Relaxed structures: R-3m NaYS2(0001) on P-1 In4Sn3O12(001)

8 cells of NaYS2(0001) on 3 of In4Sn3O12(001), with [11-20] along [110]; the film is strained by +4.0% and +1.5% in the plane and −2.1% along its normal. The learned potential PET-MAD placed the film on the substrate, for up to three pairs of terminations. DFT then relaxed up to 6 Å on each side of the interface, with the rest of the substrate held and the rest of the film rigid, and the same atoms of each slab alone.

The interface (48 In, 24 Na, 144 O, 48 S, 36 Sn and 24 Y atoms), relaxed in r2SCAN+rVV10:
324
Lattice="5.1666 6.1835 0 -13.3661 6.1835 0 0 0 57.6" pbc="T T F"
O -13.145 6.441 7.206
O -6.968 6.441 7.206
O -0.79 6.441 7.206
O -3.29 1.635 7.337
O -10.478 7.819 7.337
O -4.301 7.819 7.337
Sn -1.435 1.059 7.74
Sn -8.624 7.242 7.74
Sn -2.446 7.242 7.74
O -1.175 3.173 7.937
O -8.364 9.357 7.937
O -2.186 9.357 7.937
In -3.239 3.551 8.244
In 2.939 3.551 8.244
In -4.25 9.735 8.244
O -9.763 5.561 8.546
O -3.585 5.561 8.546
O 2.593 5.561 8.546
In -11.782 6.718 8.78
In -5.605 6.718 8.78
In 0.573 6.718 8.78
O -4.769 2.676 9.338
O 1.408 2.676 9.338
O -5.78 8.859 9.338
O -0.877 1.22 9.708
O -8.065 7.404 9.708
O -1.887 7.404 9.708
Sn -6.633 3.22 9.869
Sn -0.455 3.22 9.869
Sn -7.644 9.403 9.869
O -6.379 5.202 10.107
O -0.201 5.202 10.107
O -7.39 11.386 10.107
O -2.459 3.621 10.427
O -9.647 9.805 10.427
O -3.47 9.805 10.427
In -8.941 5.779 10.687
In -2.764 5.779 10.687
In 3.414 5.779 10.687
O -10.73 6.997 10.876
O -4.552 6.997 10.876
O 1.626 6.997 10.876
Sn -3.785 2.646 11.747
Sn -10.973 8.829 11.747
Sn -4.796 8.829 11.747
O -5.853 3.021 11.759
O 0.324 3.021 11.759
O -6.864 9.204 11.759
In -11.96 5.579 12.188
In -5.782 5.579 12.188
In 0.395 5.579 12.188
O -10.047 4.69 12.4
O -3.869 4.69 12.4
O 2.308 4.69 12.4
O -7.839 6.209 12.404
O -1.661 6.209 12.404
O 4.517 6.209 12.404
O -2.318 2.848 13.301
O -11.715 7.512 13.297
O -5.538 7.512 13.297
O 0.64 7.512 13.297
O -9.507 9.031 13.301
O -3.329 9.031 13.301
In -0.429 1.951 13.479
In -7.617 8.135 13.479
In -1.44 8.135 13.479
O -6.503 4.611 14.014
O -0.325 4.611 14.014
Sn -8.591 4.865 13.961
Sn -2.413 4.865 13.961
Sn 3.765 4.865 13.961
O -7.514 10.794 14.014
O -8.9 6.713 14.767
O -2.722 6.713 14.767
O 3.455 6.713 14.767
In -3.554 1.77 15.086
In -10.743 7.953 15.086
In -4.565 7.953 15.086
O -3.75 3.975 15.275
O 2.428 3.975 15.275
O -4.761 10.158 15.275
O 0.267 2.336 15.522
O -6.922 8.519 15.522
O -0.744 8.519 15.522
Sn -5.685 4.346 15.9
Sn 0.493 4.346 15.9
Sn -6.696 10.529 15.9
O -11.493 6.324 16.34
O -5.316 6.324 16.34
O 0.862 6.324 16.34
O -7.595 4.826 16.409
O -1.417 4.826 16.409
O -8.606 11.009 16.409
In -0.678 0.782 16.675
In -7.866 6.966 16.675
In -1.689 6.966 16.675
O -2.539 1.979 16.986
O -9.727 8.162 16.986
O -3.55 8.162 16.986
In -2.762 3.92 17.757
O -4.935 4.09 17.82
O 1.243 4.09 17.82
In -9.95 10.104 17.757
In -3.773 10.104 17.757
O -5.946 10.274 17.82
Sn -10.882 6.848 18.266
Sn -4.705 6.848 18.266
Sn 1.473 6.848 18.266
O 0.477 1.328 18.368
O -9.05 6 18.414
O -2.873 6 18.414
O 3.305 6 18.414
O -6.712 7.511 18.368
O -0.534 7.511 18.368
O -3.57 2.441 19.412
O -7.41 3.953 19.366
O -1.232 3.953 19.366
O -10.759 8.625 19.412
O -4.581 8.625 19.412
O -8.421 10.136 19.366
Sn -5.578 3.104 19.514
Sn 0.6 3.104 19.514
Sn -6.589 9.287 19.514
O -11.525 5.862 19.96
O -5.347 5.862 19.96
O 0.83 5.862 19.96
In -7.521 6.032 20.023
In -1.343 6.032 20.023
In 4.834 6.032 20.023
O -0.555 1.79 20.793
O -7.743 7.973 20.793
O -1.566 7.973 20.793
In -2.416 2.986 21.105
In -9.604 9.17 21.105
In -3.427 9.17 21.105
O -4.967 3.628 21.44
O 1.211 3.628 21.44
O -8.865 5.126 21.371
O -2.688 5.126 21.371
O 3.49 5.126 21.371
O -5.978 9.812 21.44
Sn -10.775 5.607 21.88
Sn -4.597 5.607 21.88
Sn 1.58 5.607 21.88
O -10.549 7.616 22.258
O -4.371 7.616 22.258
O 1.806 7.616 22.258
O -12.71 5.978 22.505
O -6.532 5.978 22.505
O -0.355 5.978 22.505
In 0.461 1.999 22.694
In -6.728 8.183 22.694
In -0.55 8.183 22.694
O -1.382 3.239 23.013
O -8.571 9.423 23.013
O -2.393 9.423 23.013
Sn -7.869 5.087 23.819
Sn -1.692 5.087 23.819
O -9.957 5.342 23.766
O -3.78 5.342 23.766
O 2.398 5.342 23.766
Sn -8.88 11.271 23.819
In -2.665 1.818 24.301
In -9.854 8.001 24.301
In -3.676 8.001 24.301
O -0.776 0.921 24.479
O -4.745 2.44 24.483
O 1.433 2.44 24.483
O -7.964 7.104 24.479
O -1.787 7.104 24.479
O -5.756 8.623 24.483
O -2.454 3.747 25.359
O -0.242 5.25 25.392
O -6.43 5.251 25.391
O -9.648 9.95 25.354
O -3.452 9.927 25.373
O -7.43 11.423 25.384
In -4.529 4.373 25.554
In 1.67 4.386 25.581
In -5.514 10.535 25.562
Sn 0.69 1.11 26.023
O -10.623 6.935 26.012
O -4.417 6.933 26.008
O 1.777 6.954 26.016
Sn -0.305 7.291 26.034
Sn -6.495 7.266 26.067
O -5.797 2.949 26.88
O 0.417 2.946 26.885
O -6.746 9.114 26.904
In -1.416 4.139 27.119
In -8.535 10.366 27.066
In -7.624 4.133 27.179
O -1.668 6.328 27.346
O -7.865 6.314 27.374
O 4.516 6.353 27.361
O -10.06 4.734 27.625
O -3.852 4.721 27.612
O 2.263 4.782 27.669
Sn -9.843 6.717 27.899
Sn -3.665 6.717 27.902
Sn 2.551 6.769 27.924
O -9.433 8.727 28.012
O -2.184 2.551 28.23
O -3.29 8.691 28.211
O 0.651 7.251 28.325
O -5.564 7.137 28.365
O -11.719 7.208 28.42
In -4.734 3.219 28.836
In 1.453 3.183 28.845
In -5.639 9.336 28.892
O -7.763 10.591 29.179
O -6.756 4.358 29.288
O -0.539 4.381 29.253
In -0.872 6.378 29.44
In 0.1 0.206 29.58
In -7.1 6.337 29.603
O -2.966 6.687 29.854
O -9.195 6.838 29.862
O 3.196 6.785 29.924
Sn -8.796 8.93 29.947
O -0.837 8.277 30.228
Sn -1.643 2.792 30.269
O -6.97 8.298 30.286
Sn -2.77 8.81 30.299
O 0.244 2.136 30.385
O 2.822 3.408 30.448
O -3.45 3.514 30.507
O -4.424 9.759 30.512
Na 2.502 5.347 31.533
Na -3.268 5.516 31.671
Na -10.984 7.459 31.69
Na -5.033 2.771 31.975
S -1.252 4.049 32.931
S -2.59 8.122 32.945
S 0.146 0.241 33.145
S -5.242 5.005 33.283
S -9.209 5.818 33.273
S 1.477 7.19 33.291
S -6.669 8.83 33.333
S 2.809 3.405 33.435
Y 0.583 2.564 34.638
Y -7.476 4.279 34.62
Y -0.779 6.461 34.581
Y -4.905 7.359 34.619
Y -6.219 11.115 34.629
Y -3.39 3.391 34.737
Y 3.216 5.678 34.828
Y -8.778 8.043 34.773
S -2.979 5.752 36.035
S -0.475 8.769 36.043
S 0.875 4.932 36.114
S -4.389 9.578 36.144
S -1.617 1.895 36.183
S -6.969 6.474 36.207
S -11.066 7.261 36.184
S -8.387 10.39 36.272
Na 0.175 0.313 37.903
Na 2.758 3.405 37.903
Na -1.229 4.178 37.903
Na -5.216 4.951 37.903
Na -9.204 5.724 37.903
Na 1.354 7.27 37.903
Na -2.633 8.043 37.903
Na -6.62 8.816 37.903
S 0.575 2.632 39.642
S -3.412 3.405 39.642
S -7.4 4.178 39.642
S 3.158 5.724 39.642
S -0.829 6.497 39.642
S -4.817 7.269 39.642
S -8.804 8.043 39.642
S -6.221 11.134 39.642
Y -1.623 1.859 41.112
Y -5.61 2.632 41.112
Y 0.961 4.951 41.112
Y -3.027 5.724 41.112
Y -7.014 6.497 41.112
Y -11.001 7.27 41.112
Y -4.431 9.588 41.112
Y -8.418 10.361 41.112
S 0.167 0.314 42.583
S 2.751 3.405 42.583
S -1.237 4.178 42.583
S -5.224 4.951 42.583
S -9.212 5.724 42.583
S 1.347 7.27 42.583
S -2.641 8.043 42.583
S -6.628 8.816 42.583
Na 0.568 2.632 44.322
Na -3.419 3.405 44.322
Na -7.407 4.178 44.322
Na 3.151 5.724 44.322
Na -0.836 6.497 44.322
Na -4.823 7.27 44.322
Na -8.811 8.043 44.322
Na -6.227 11.134 44.322
S -1.643 1.881 46.082
S -5.579 2.608 46.08
S 0.941 4.973 46.082
S -2.996 5.7 46.08
S -7.034 6.519 46.082
S -10.97 7.246 46.08
S -4.451 9.61 46.082
S -8.387 10.338 46.08
Y 0.149 0.333 47.491
Y 2.733 3.425 47.491
Y -5.242 4.971 47.491
Y -2.659 8.062 47.491
Y -1.208 4.161 47.593
Y -9.182 5.707 47.593
Y 1.376 7.253 47.593
Y -6.599 8.799 47.593
S 0.574 2.611 48.973
S -7.401 4.157 48.973
S 3.157 5.703 48.973
S -4.818 7.249 48.973
S -3.459 3.434 49.053
S -0.875 6.526 49.053
S -8.85 8.072 49.053
S -6.267 11.164 49.053
Na -5.669 2.661 50.357
Na -3.085 5.753 50.357
Na -11.06 7.299 50.357
Na -8.477 10.391 50.357

The strained slab of R-3m NaYS2(0001) alone (24 Na, 48 S and 24 Y atoms), relaxed in r2SCAN+rVV10:
96
Lattice="5.1666 6.1835 0 -13.3661 6.1835 0 0 0 32" pbc="T T F"
Na -5.532 2.627 6.758
Na -2.949 5.718 6.758
Na -10.923 7.264 6.758
Na -8.341 10.356 6.758
S 0.227 0.312 8.056
S 2.81 3.404 8.056
S -1.218 4.223 8.134
S -5.165 4.95 8.056
S -9.192 5.769 8.134
S 1.366 7.315 8.134
S -2.581 8.042 8.056
S -6.609 8.861 8.134
Y 0.562 2.677 9.517
Y -7.413 4.223 9.518
Y 3.145 5.769 9.517
Y -4.83 7.315 9.517
Y -3.375 3.411 9.613
Y -0.792 6.502 9.613
Y -8.767 8.048 9.613
Y -6.184 11.14 9.613
S -1.585 1.862 11.03
S -5.622 2.678 11.04
S 0.998 4.953 11.03
S -3.038 5.77 11.04
S -6.977 6.499 11.03
S -11.013 7.316 11.04
S -4.394 9.591 11.03
S -8.43 10.408 11.04
Na 0.19 0.338 12.788
Na 2.774 3.429 12.788
Na -1.214 4.202 12.788
Na -5.201 4.975 12.788
Na -9.188 5.748 12.788
Na 1.37 7.294 12.788
Na -2.618 8.067 12.788
Na -6.605 8.84 12.788
S 0.59 2.656 14.527
S -3.397 3.429 14.527
S -7.384 4.202 14.527
S 3.174 5.748 14.527
S -0.814 6.521 14.527
S -4.801 7.294 14.527
S -8.788 8.067 14.527
S -6.205 11.159 14.527
Y -1.607 1.883 15.996
Y -5.595 2.656 15.996
Y 0.976 4.975 15.996
Y -3.011 5.748 15.996
Y -6.999 6.521 15.996
Y -10.986 7.294 15.996
Y -4.415 9.613 15.996
Y -8.403 10.386 15.996
S 0.183 0.338 17.467
S 2.766 3.43 17.467
S -1.221 4.203 17.467
S -5.209 4.976 17.467
S -9.196 5.749 17.467
S 1.362 7.294 17.467
S -2.625 8.067 17.467
S -6.613 8.84 17.467
Na 0.584 2.656 19.207
Na -3.404 3.429 19.207
Na -7.391 4.202 19.207
Na 3.167 5.748 19.207
Na -0.821 6.521 19.207
Na -4.808 7.294 19.207
Na -8.795 8.067 19.207
Na -6.212 11.159 19.207
S -1.627 1.905 20.967
S -5.564 2.633 20.964
S 0.956 4.997 20.967
S -2.98 5.724 20.964
S -7.019 6.543 20.967
S -10.955 7.27 20.964
S -4.435 9.635 20.967
S -8.372 10.362 20.964
Y 0.165 0.357 22.375
Y 2.748 3.449 22.375
Y -5.227 4.995 22.375
Y -2.644 8.087 22.375
Y -1.192 4.186 22.477
Y -9.167 5.732 22.477
Y 1.391 7.277 22.477
Y -6.584 8.823 22.477
S 0.589 2.636 23.857
S -3.443 3.458 23.938
S -7.386 4.182 23.857
S 3.172 5.728 23.857
S -0.86 6.55 23.938
S -4.802 7.274 23.857
S -8.835 8.096 23.938
S -6.251 11.188 23.938
Na -5.653 2.686 25.242
Na -3.07 5.777 25.242
Na -11.045 7.323 25.242
Na -8.461 10.415 25.242

The interface (48 In, 24 Na, 144 O, 48 S, 36 Sn and 24 Y atoms), relaxed in r2SCAN+rVV10:
324
Lattice="5.1666 6.1835 0 -13.3661 6.1835 0 0 0 57.6" pbc="T T F"
O -7.908 5.146 7.246
O -1.73 5.146 7.246
O -8.919 11.33 7.246
O -11.56 6.696 7.501
O -5.382 6.696 7.501
O 0.795 6.696 7.501
In -9.637 5.996 7.634
In -3.459 5.996 7.634
In 2.718 5.996 7.634
O -2.271 2.102 8.047
O -9.46 8.286 8.047
O -3.282 8.286 8.047
Sn -4.256 2.302 8.422
Sn 1.922 2.302 8.422
Sn -5.267 8.485 8.422
O -4.709 4.237 8.573
O 1.469 4.237 8.573
O -5.72 10.421 8.573
In -6.693 5.463 8.863
In -0.515 5.463 8.863
In -7.704 11.647 8.863
O 0.368 1.51 9.443
O -6.821 7.693 9.443
O -0.643 7.693 9.443
O -9.058 6.157 9.716
O -2.88 6.157 9.716
O 3.297 6.157 9.716
Sn -1.524 1.959 9.961
Sn -8.713 8.143 9.961
Sn -2.535 8.143 9.961
O -7.365 3.924 10.315
O -1.188 3.924 10.315
O -8.376 10.108 10.315
O -3.507 2.463 10.422
O -10.696 8.646 10.422
O -4.518 8.646 10.422
In -3.836 4.613 10.717
In 2.342 4.613 10.717
In -4.847 10.797 10.717
O -11.844 5.729 10.932
O -5.666 5.729 10.932
O 0.511 5.729 10.932
In -12.052 7.653 11.784
In -5.874 7.653 11.784
In 0.304 7.653 11.784
O -0.84 1.75 11.894
O -8.028 7.933 11.894
O -1.851 7.933 11.894
Sn -6.798 4.428 12.256
Sn -0.62 4.428 12.256
Sn -7.809 10.612 12.256
O -4.955 3.585 12.422
O 1.222 3.585 12.422
O -8.795 5.096 12.376
O -2.617 5.096 12.376
O 3.561 5.096 12.376
O -5.966 9.768 12.422
O -3.315 1.538 13.373
O -12.842 6.21 13.419
O -6.664 6.21 13.419
O -0.486 6.21 13.419
O -10.503 7.721 13.373
O -4.326 7.721 13.373
Sn -1.483 0.689 13.521
Sn -8.671 6.873 13.521
Sn -2.494 6.873 13.521
O -7.43 3.447 13.967
O -1.253 3.447 13.967
In -3.426 3.617 14.031
In 2.752 3.617 14.031
O -8.441 9.631 13.967
In -4.437 9.801 14.031
O -9.826 5.559 14.801
O -3.649 5.559 14.801
O 2.529 5.559 14.801
In -11.687 6.755 15.113
In -5.51 6.755 15.113
In 0.668 6.755 15.113
O -0.872 1.214 15.447
O -4.77 2.712 15.378
O 1.407 2.712 15.378
O -8.061 7.397 15.447
O -1.883 7.397 15.447
O -5.781 8.895 15.378
Sn -6.68 3.192 15.888
Sn -0.502 3.192 15.888
Sn -7.691 9.376 15.888
O -6.454 5.202 16.266
O -0.277 5.202 16.266
O -7.465 11.385 16.266
O -2.438 3.563 16.512
O -9.626 9.746 16.512
O -3.449 9.746 16.512
In -8.811 5.768 16.701
In -2.633 5.768 16.701
In 3.545 5.768 16.701
O -10.654 7.008 17.02
O -4.476 7.008 17.02
O 1.702 7.008 17.02
Sn -3.774 2.673 17.827
O -5.862 2.927 17.773
O 0.315 2.927 17.773
Sn -10.963 8.856 17.827
Sn -4.785 8.856 17.827
O -6.873 9.111 17.773
In -11.936 5.586 18.309
In -5.759 5.586 18.309
In 0.419 5.586 18.309
O -10.047 4.69 18.486
O -3.869 4.69 18.486
O 2.308 4.69 18.486
O -7.839 6.209 18.49
O -1.661 6.209 18.49
O 4.517 6.209 18.49
O -2.318 2.848 19.387
O -11.715 7.512 19.383
O -5.538 7.512 19.383
O 0.64 7.512 19.383
O -9.507 9.031 19.387
O -3.329 9.031 19.387
In -0.429 1.951 19.564
In -7.617 8.135 19.564
In -1.44 8.135 19.564
Sn -8.591 4.865 20.047
Sn -2.413 4.865 20.047
Sn 3.765 4.865 20.047
O -6.503 4.611 20.1
O -0.325 4.611 20.1
O -7.514 10.794 20.1
O -8.9 6.713 20.853
O -2.722 6.713 20.853
O 3.455 6.713 20.853
In -3.554 1.77 21.172
In -10.743 7.953 21.172
In -4.565 7.953 21.172
O -3.75 3.975 21.361
O 2.428 3.975 21.361
O -4.761 10.158 21.361
O 0.267 2.336 21.607
O -6.922 8.519 21.607
O -0.744 8.519 21.607
Sn -5.685 4.346 21.986
Sn 0.493 4.346 21.986
Sn -6.696 10.529 21.986
O -11.493 6.324 22.426
O -5.316 6.324 22.426
O 0.862 6.324 22.426
O -7.595 4.826 22.495
O -1.417 4.826 22.495
O -8.606 11.009 22.495
In -0.678 0.782 22.76
In -7.866 6.966 22.76
In -1.689 6.966 22.76
O -2.539 1.979 23.072
O -9.727 8.162 23.072
O -3.55 8.162 23.072
In -2.762 3.92 23.842
In -9.95 10.104 23.842
In -3.773 10.104 23.842
O -4.935 4.09 23.906
O 1.243 4.09 23.906
O -5.946 10.274 23.906
Sn -10.882 6.848 24.352
Sn -4.705 6.848 24.352
Sn 1.473 6.848 24.352
O 0.477 1.328 24.454
O -9.05 6 24.5
O -2.873 6 24.5
O 3.305 6 24.5
O -6.712 7.511 24.454
O -0.534 7.511 24.454
O -3.573 2.439 25.476
O -1.244 3.942 25.468
O -7.428 3.965 25.478
O -10.766 8.637 25.483
O -4.585 8.623 25.483
O -8.435 10.132 25.477
Sn -5.587 3.119 25.596
Sn 0.597 3.099 25.6
Sn -6.588 9.294 25.608
O -11.528 5.816 25.994
O -5.31 5.799 25.971
O 0.819 5.819 25.984
In 4.845 6.037 26.103
In -7.487 6.056 26.112
In -1.337 6.065 26.073
O -0.54 1.781 26.938
O -7.713 7.996 26.94
O -1.588 7.997 26.908
In -2.383 2.924 27.17
In -9.564 9.062 27.186
In -3.452 9.107 27.207
O -4.955 3.603 27.497
O 1.113 3.629 27.528
O -8.896 5.105 27.469
O -2.669 5.086 27.453
O 3.446 5.056 27.467
O -5.973 9.804 27.515
Sn -4.647 5.594 27.92
Sn 1.479 5.58 27.913
Sn -10.852 5.589 27.95
O 1.913 7.541 28.201
O -10.598 7.586 28.2
O -6.566 5.95 28.312
O -4.348 7.566 28.286
O -12.774 5.915 28.442
O -0.399 6.031 28.446
In -0.57 8.255 28.843
In 0.561 1.971 28.868
In -6.586 8.209 28.933
O -8.775 9.449 29.333
O -2.493 9.55 29.294
O -1.481 3.314 29.406
Sn -8.117 5.286 29.445
Sn 4.139 5.173 29.457
Sn -1.982 5.257 29.459
O -3.95 5.249 29.793
O 2.141 5.38 29.856
O -10.092 5.538 29.865
O -1.954 7.107 30.21
O -0.829 0.763 30.345
In -2.732 1.551 30.311
O -7.865 7.059 30.261
O -4.568 2.328 30.503
In -9.804 7.79 30.462
O -5.544 8.872 30.524
O 1.628 2.208 30.59
In -3.732 8.123 30.573
Na 0.694 3.937 31.581
Na -4.405 4.283 31.646
Na -12.165 6.356 31.656
Na -0.803 7.63 31.994
S -2.901 9.213 32.935
S -9.65 7.13 33.037
S -7.053 10.222 33.15
S -1.49 5.342 33.171
S -5.505 6.179 33.165
S -0.17 1.686 33.416
S 2.469 4.773 33.356
S -4.014 2.342 33.46
Y -7.313 7.842 34.43
Y -9.97 4.7 34.465
Y -3.364 6.972 34.607
Y -5.922 3.956 34.726
Y -11.295 8.621 34.736
Y -1.876 3.142 34.828
Y 0.718 6.212 34.817
Y -8.711 11.674 34.756
S -7.773 5.494 35.969
S -5.124 8.592 35.969
S -11.597 6.228 36.128
S -1.202 7.797 36.126
S -9.041 9.288 36.143
S -3.749 4.746 36.188
S 0.291 3.95 36.291
S 2.862 7.017 36.305
Na -0.118 1.619 37.904
Na -4.105 2.392 37.904
Na 2.466 4.71 37.904
Na -1.522 5.483 37.904
Na -5.509 6.256 37.904
Na -9.497 7.029 37.904
Na -2.926 9.348 37.904
Na -6.913 10.121 37.904
S -1.922 3.165 39.643
S -5.909 3.938 39.643
S -9.897 4.711 39.643
S 0.661 6.256 39.643
S -3.326 7.029 39.643
S -7.313 7.802 39.643
S -11.301 8.575 39.643
S -8.717 11.667 39.643
Y 0.276 3.938 41.113
Y -3.712 4.71 41.113
Y -7.699 5.483 41.113
Y -11.686 6.256 41.113
Y 2.859 7.029 41.113
Y -1.128 7.802 41.113
Y -5.116 8.575 41.113
Y -9.103 9.348 41.113
S -0.11 1.618 42.583
S -4.098 2.391 42.583
S 2.473 4.71 42.583
S -1.514 5.483 42.583
S -5.502 6.256 42.583
S -9.489 7.029 42.583
S -2.918 9.348 42.583
S -6.906 10.121 42.583
Na -1.915 3.165 44.323
Na -5.902 3.938 44.323
Na -9.89 4.71 44.323
Na 0.668 6.256 44.323
Na -3.319 7.029 44.323
Na -7.306 7.802 44.323
Na -11.294 8.575 44.323
Na -8.711 11.667 44.323
S 0.296 3.916 46.083
S -3.743 4.734 46.08
S -7.679 5.462 46.083
S -11.717 6.28 46.08
S 2.879 7.008 46.083
S -1.159 7.826 46.08
S -5.096 8.553 46.083
S -9.134 9.372 46.08
Y -4.08 2.372 47.491
Y -1.496 5.464 47.491
Y -9.471 7.01 47.491
Y -6.888 10.101 47.491
Y -0.139 1.635 47.593
Y 2.444 4.727 47.593
Y -5.531 6.273 47.593
Y -2.947 9.365 47.593
S -1.921 3.185 48.973
S -9.895 4.731 48.973
S 0.663 6.277 48.973
S -7.312 7.823 48.973
S -5.863 3.908 49.053
S -3.28 7 49.053
S -11.255 8.546 49.053
S -8.671 11.638 49.053
Na -3.653 4.681 50.358
Na -11.628 6.227 50.358
Na -1.07 7.773 50.358
Na -9.044 9.319 50.358
